Relaxed structures from a DFT study of the aqueous equilibrium [Ca(H2O)8]²⁺ + H3SiO4⁻ ⇌ [Ca(H3SiO4)(H2O)6]⁺ + 2 H2O; ligand, in any protonation state: silicate

They can include metastable forms and fragments. Learned potentials proposed many of the starting structures.

A dissolved species (1 Ca, 17 H, 11 O and 1 Si atoms, charge +1, singlet), relaxed in B3LYP-D4 in a continuum of water:
30
pbc="F F F"
Ca -0.217 -0.813 0.15
O -0.459 1.454 -0.824
Si 0.52 2.694 -0.71
O 0.035 4.113 -1.403
O 1.967 2.221 -1.406
O 0.79 3.161 0.851
O 0.312 -2.753 -1.271
O -1.511 -0.577 -2.033
O 1.023 -2.385 1.597
O -2.177 0.621 0.966
O 0.539 0.621 2.089
O -1.895 -2.357 0.982
O 2.088 -0.365 -0.481
H -0.114 0.709 2.802
H 2.229 0.516 -0.9
H -1.748 1.22 0.298
H -2.479 -0.604 -2.012
H -2.834 -2.13 1.057
H 1.908 -2.146 1.914
H 0.624 -3.585 -0.883
H 0.768 2.393 1.461
H -0.084 4.126 -2.364
H 2.718 2.831 -1.35
H 2.562 -1.004 -1.033
H 0.579 -2.776 2.365
H -1.87 -3.313 0.825
H 1.354 0.337 2.532
H -3.061 0.431 0.618
H -0.304 -3.011 -1.973
H -1.264 0.37 -1.865

A dissolved species (1 Ca, 15 H, 10 O and 1 Si atoms, charge +1, singlet), relaxed in B3LYP-D4 in a continuum of water:
27
pbc="F F F"
Ca -0.422 0.802 0.301
O -0.443 -1.509 -0.097
Si 0.69 -2.475 -0.617
O 1.251 -1.86 -2.06
O 0.275 -4.064 -0.785
O 2.041 -2.511 0.358
O -1.456 0.67 2.456
O 1.649 0.096 1.389
O -2.65 -0.197 -0.38
O 0.724 2.83 0.982
O -1.759 2.671 -0.486
O 0.626 0.807 -1.863
H 2.024 -2.269 -2.476
H -0.604 -4.262 -1.14
H 2.064 -3.161 1.076
H -1.08 0.993 3.29
H -2.404 0.554 2.624
H 2.447 0.643 1.438
H 1.958 -0.806 1.154
H -2.036 -0.975 -0.452
H -2.994 -0.042 -1.273
H 0.322 3.71 1.03
H 1.5 2.868 1.561
H -1.42 3.554 -0.697
H -2.548 2.559 -1.037
H 1.267 1.455 -2.189
H 0.977 -0.081 -2.107

A dissolved species (1 Ca, 13 H, 9 O and 1 Si atoms, charge +1, singlet), relaxed in B3LYP-D4 in a continuum of water:
24
pbc="F F F"
Ca 0.285 0.805 0.425
O 0.73 -1.159 -0.534
Si 0.017 -2.425 -1.14
O -1.616 -2.332 -0.772
O 0.643 -3.826 -0.519
O 0.138 -2.638 -2.783
O 2.566 1.493 0.421
O 0.533 0.077 2.692
O -0.31 2.901 1.444
O -0.037 2.013 -1.621
O -1.971 0.086 0.393
H -2.229 -2.946 -1.201
H 0.313 -4.664 -0.874
H -0.21 -1.928 -3.343
H 3.327 0.96 0.141
H 2.935 2.331 0.739
H -0.144 -0.373 3.22
H 1.217 0.35 3.323
H -0.534 3.729 0.991
H -0.39 3.091 2.391
H -0.894 2.173 -2.047
H 0.563 2.679 -1.989
H -2.844 0.408 0.654
H -2.088 -0.806 -0.013

A dissolved species (1 Ca, 17 H, 11 O and 1 Si atoms, charge +1, singlet), relaxed in B3LYP-D4 in a continuum of water:
30
pbc="F F F"
Ca -0.853 -0.055 -0.02
O 1.362 0.002 1.055
Si 2.797 -0.066 0.385
O 4.108 -0.037 1.389
O 2.913 -1.535 -0.398
O 3.026 1.162 -0.702
O -2.941 1.021 0.573
O -2.213 -0.103 -2.087
O 0.34 1.56 -1.538
O -0.644 -1.008 2.342
O 0.367 -1.599 -1.461
O -2.231 -2.085 0.135
O -0.226 2.073 1.289
H 4.305 0.793 1.847
H 3.703 -1.708 -0.931
H 2.183 1.434 -1.124
H -3.035 1.647 1.307
H -3.813 0.611 0.468
H -1.769 -0.286 -2.93
H -2.822 0.626 -2.279
H 0.123 2.495 -1.392
H 0.223 1.423 -2.492
H -0.953 -0.483 3.095
H 0.29 -0.716 2.174
H 1.298 -1.768 -1.191
H -0.015 -2.467 -1.66
H -2.994 -2.225 -0.447
H -2.51 -2.402 1.008
H 0.579 1.503 1.41
H -0.597 2.192 2.176

A dissolved species (1 Ca, 15 H, 10 O and 1 Si atoms, charge +1, singlet), relaxed in B3LYP-D4 in a continuum of water:
27
pbc="F F F"
Ca 0.615 0.485 0.268
O -0.076 -1.431 -1.089
Si -1.642 -1.971 -0.765
O -1.791 -1.856 0.806
O -1.878 -3.462 -1.427
O -2.646 -1.032 -1.682
O 0.652 -1.459 1.768
O 1.801 1.164 -1.712
O 0.931 2.585 1.351
O -1.153 1.451 -1.189
O -1.491 0.665 1.553
O 2.942 0.198 0.792
H -0.92 1.805 -2.062
H 3.26 -0.291 1.567
H 2.676 0.828 -1.96
H -1.41 0.75 2.515
H 1.741 3.118 1.335
H 0.673 -1.323 2.728
H 0.211 -1.419 -2.015
H 3.659 0.806 0.556
H -2.401 -0.087 -1.644
H 1.389 1.451 -2.541
H -1.734 2.119 -0.792
H -1.564 -4.225 -0.919
H -1.793 -0.278 1.391
H -0.273 -1.781 1.558
H 0.221 3.193 1.609

A dissolved species (1 Ca, 13 H, 9 O and 1 Si atoms, charge +1, singlet), relaxed in B3LYP-D4 in a continuum of water:
24
pbc="F F F"
Ca -0.057 1.022 0.191
O 0.192 -1.319 0.76
Si -0.416 -2.585 -0.176
O 0.611 -2.496 -1.494
O -1.932 -2.318 -0.478
O -0.144 -4.011 0.607
O -2.18 0.248 -0.487
O -0.643 1.366 2.455
O 0.896 0.233 -1.847
O 2.126 1.698 0.806
O -0.614 3.203 -0.504
H 0.993 -1.5 1.279
H 0.41 -3.06 -2.257
H -2.19 -0.775 -0.528
H 0.764 -4.349 0.638
H -2.613 0.559 -1.296
H -0.821 0.675 3.112
H -0.796 2.209 2.91
H 1.7 0.566 -2.273
H 0.935 -0.751 -1.906
H 2.375 2.134 1.637
H 2.902 1.767 0.229
H -1.467 3.504 -0.854
H -0.031 3.978 -0.523

A dissolved species (1 Ca, 13 H, 9 O and 1 Si atoms, charge +1, singlet), relaxed in B3LYP-D4 in a continuum of water:
24
pbc="F F F"
Ca 0.257 0.901 0.292
O 0.709 -1.038 -0.712
Si -0.003 -2.401 -1.048
O -1.656 -2.15 -0.964
O 0.431 -3.589 0.02
O 0.326 -3.073 -2.53
O 2.532 1.618 0.181
O 0.407 -0.185 2.42
O -0.227 2.773 1.711
O -0.108 2.345 -1.574
O -2.065 0.341 0.031
H -2.26 -2.872 -1.192
H 0.126 -4.491 -0.156
H 0.088 -2.553 -3.311
H 3.281 1.088 -0.132
H 2.921 2.406 0.59
H 0.682 -1.111 2.512
H 0.568 0.221 3.286
H -0.46 3.672 1.432
H -0.272 2.781 2.68
H -0.96 2.54 -1.993
H 0.53 2.951 -1.981
H -2.722 0.414 0.74
H -2.124 -0.587 -0.304

A dissolved species (1 Ca, 13 H, 9 O and 1 Si atoms, charge +1, singlet), relaxed in B3LYP-D4 in a continuum of water:
24
pbc="F F F"
Ca 0.286 0.798 0.432
O 0.733 -1.176 -0.507
Si 0.021 -2.436 -1.127
O -1.616 -2.333 -0.784
O 0.629 -3.841 -0.499
O 0.166 -2.646 -2.769
O 2.562 1.507 0.401
O 0.565 0.075 2.701
O -0.311 2.89 1.455
O -0.039 2 -1.615
O -1.969 0.077 0.395
H -2.227 -2.933 -1.238
H 0.288 -4.677 -0.85
H -0.168 -1.932 -3.332
H 3.325 0.971 0.135
H 2.929 2.343 0.726
H -0.102 -0.421 3.202
H 1.108 0.523 3.367
H -0.528 3.72 1.002
H -0.401 3.077 2.402
H -0.89 2.152 -2.054
H 0.574 2.64 -2.008
H -2.849 0.43 0.589
H -2.087 -0.808 -0.025

A dissolved species with 12 outer waters (1 Ca, 39 H, 22 O and 1 Si atoms, charge +1, singlet), relaxed in B3LYP-D4 in a continuum of water:
63
pbc="F F F"
Ca 0.018 0.425 -0.213
O 0.236 -1.778 -0.949
Si 1.525 -2.539 -1.482
O 2.092 -1.7 -2.805
O 1.252 -4.117 -1.912
O 2.78 -2.587 -0.409
O -0.09 0.609 2.225
O 2.308 0.028 0.399
O -2.215 -0.459 0.458
O 1.035 2.716 -0.068
O -1.678 2.002 -1.153
O 0.67 0.655 -2.552
H 2.906 -1.996 -3.238
H 0.548 -4.259 -2.599
H 2.579 -3.045 0.456
H 0.514 1.255 2.66
H -0.993 0.833 2.55
H 2.941 0.684 0.753
H 2.764 -0.822 0.239
H -2.591 0.02 1.227
H -2.853 -0.33 -0.27
H 0.592 3.329 0.567
H 1.963 2.683 0.247
H -1.237 2.595 -1.8
H -2.333 1.456 -1.646
H 0.907 1.501 -2.963
H 1.309 -0.025 -2.853
O 2.037 -3.808 1.858
H 1.49 -4.513 1.442
H 1.398 -3.174 2.262
O 0.685 -5.692 0.306
H -0.277 -5.706 0.422
H 0.833 -5.189 -0.529
O 0.203 3.518 -2.546
H 0.649 3.392 -1.674
H 0.187 4.474 -2.701
O 3.411 2.338 1.377
H 4.251 2.808 1.483
H 2.881 2.514 2.19
O -2.614 3.348 1.012
H -2.354 2.897 0.166
H -3.351 3.937 0.792
O -1.966 -2.32 -2.253
H -2.517 -2.837 -1.644
H -1.126 -2.104 -1.723
O -3.32 0.046 -2.126
H -4.192 0.001 -2.545
H -2.867 -0.814 -2.32
O -0.203 4.288 1.828
H -1.138 4.054 1.598
H -0.135 5.25 1.749
O 1.456 2.646 3.267
H 0.858 3.339 2.899
H 1.506 2.807 4.221
O 0.255 -2.031 3.011
H 0.182 -1.082 2.749
H 0.34 -2.018 3.976
O -2.737 1.178 2.633
H -3.33 1.202 3.398
H -2.837 2.039 2.158
O -0.778 -4.324 -3.706
H -0.533 -4.019 -4.593
H -1.297 -3.581 -3.308

A dissolved species with 12 outer waters (1 Ca, 41 H, 23 O and 1 Si atoms, charge +1, singlet), relaxed in B3LYP-D4 in a continuum of water:
66
pbc="F F F"
Ca 0.051 -1.126 0.219
O 0.257 0.724 -1.141
Si 1.186 1.998 -1.006
O 0.727 3.295 -1.905
O 2.739 1.572 -1.4
O 1.227 2.584 0.568
O 0.269 -2.599 -1.703
O -2.299 -0.817 -0.849
O 1.409 -2.913 1.42
O -1.304 -0.004 1.968
O 1.499 0.203 1.885
O -1.421 -2.873 1.187
O 2.69 -1.075 -0.638
H 1.033 0.204 2.736
H 2.818 -0.163 -0.994
H -1.424 0.963 1.825
H -2.969 -1.249 -0.3
H -2.305 -2.586 1.489
H 2.283 -2.595 1.736
H 0.568 -3.509 -1.5
H 1.427 1.85 1.198
H -0.141 3.195 -2.376
H 3.485 2.179 -1.154
H 2.781 -1.668 -1.398
H 0.934 -3.223 2.206
H -1.537 -3.75 0.754
H 2.37 -0.22 2.052
H -2.203 -0.378 2.065
H -0.492 -2.666 -2.315
H -2.557 0.14 -0.865
O 3.71 -1.435 1.795
H 4.657 -1.489 1.988
H 3.614 -1.323 0.816
O -0.446 0.324 -3.687
H -1.008 -0.474 -3.72
H -0.165 0.398 -2.729
O -2.256 4.756 2.926
H -2.495 4.476 3.824
H -3.05 5.202 2.591
O -1.654 2.764 -3.156
H -2.178 2.512 -2.361
H -1.334 1.898 -3.501
O 1.195 -4.896 -0.463
H 1.956 -5.482 -0.59
H 1.431 -4.278 0.269
O -3.687 -1.501 2.162
H -4.043 -1.714 3.039
H -4.464 -1.289 1.62
O 4.703 3.31 -0.681
H 5.423 2.879 -0.196
H 4.208 3.83 0
O 3.018 4.619 1.047
H 3.268 4.619 1.983
H 2.323 3.921 0.964
O -1.461 2.667 1.313
H -0.513 2.811 1.095
H -1.74 3.413 1.895
O -1.489 -5.352 -0.047
H -0.525 -5.331 -0.254
H -1.93 -5.319 -0.91
O -1.968 -2.048 -3.23
H -2.274 -1.611 -2.396
H -2.737 -2.506 -3.601
O -2.914 1.858 -0.833
H -3.846 2.078 -0.689
H -2.427 2.22 -0.047
